Relaxed point defects in MgHg4Te5 (I-4m2)

Each is one defect in a periodic cell, named by the atoms that it adds and removes. Nearby atoms may have rearranged, and its site needn't be the most stable one. Unless it was free, the lattice is the bulk crystal's, which may come from another functional.

One Mg vacancy (Hg24Mg5Te30), relaxed in r2SCAN+rVV10:
59
Lattice="9.2234 -4.6117 0 0 13.835 0 11.5292 -11.5292 16.2004" pbc="T T T"
Mg 9.201 -0.074 0.048
Mg 4.611 4.61 -0.001
Mg 9.238 4.67 0.043
Te 9.218 -2.539 1.358
Te 9.233 7.13 1.36
Te 4.621 -2.308 1.576
Te 4.596 2.296 1.572
Te 9.222 2.3 1.561
Te 4.634 6.922 1.573
Hg 7.066 -2.244 3.067
Hg 11.375 -2.243 3.064
Hg 7.079 6.892 3.076
Hg 2.183 11.503 3.058
Hg 6.911 2.297 3.205
Hg 2.317 6.94 3.198
Te 6.919 -4.604 4.762
Te 11.522 -4.604 4.756
Te 6.916 -0.021 4.841
Te 11.509 -0.008 4.826
Te 6.929 4.633 4.82
Te 11.534 4.645 4.829
Hg 4.664 -4.612 6.432
Hg 9.225 -4.614 6.369
Hg 13.781 -4.641 6.42
Hg 4.613 4.619 6.438
Hg 9.218 0.006 6.487
Hg 9.231 4.59 6.461
Te 9.226 -6.907 8.082
Te 13.827 -6.926 8.108
Te 9.222 -2.334 8.098
Te 13.826 -2.318 8.077
Te 9.23 2.307 8.137
Te 13.811 2.306 8.102
Hg 6.924 -6.917 9.725
Hg 11.513 -6.967 9.763
Hg 16.146 -6.919 9.753
Hg 11.531 -2.26 9.75
Hg 16.11 -2.307 9.752
Hg 11.537 2.307 9.829
Te 11.53 -9.224 11.439
Te 16.12 -9.236 11.386
Te 11.535 -4.613 11.35
Te 16.16 -4.611 11.39
Te 11.54 -0.007 11.43
Te 16.138 0.004 11.385
Hg 18.462 -9.228 13.012
Hg 13.833 -4.602 13.026
Hg 13.88 -9.381 13.138
Hg 18.428 -4.452 13.118
Hg 18.407 -0.146 13.109
Hg 13.891 0.165 13.119
Te 18.419 -11.547 14.635
Te 13.815 -6.933 14.637
Te 18.458 -6.902 14.628
Te 13.854 -2.283 14.635
Te 18.671 -2.299 14.836
Te 13.59 -11.534 14.85
Mg 16.058 -11.541 16.155
Mg 16.212 -2.299 16.157
